Relaxed crystal structures

CoAlCr2O6 (R3), relaxed in r2SCAN+U:
{"group": "R3", "cell": {"a": 4.887, "c": 13.268}, "sites": [["Cr", "3a", 0, 0, 0.348], ["Cr", "3a", 0, 0, 0.8453], ["Co", "3a", 0, 0, 0.1514], ["Al", "3a", 0, 0, 0.6449], ["O", "9b", 0.297, -0.017, 0.2468], ["O", "9b", 0.0148, -0.2938, 0.7451]]}
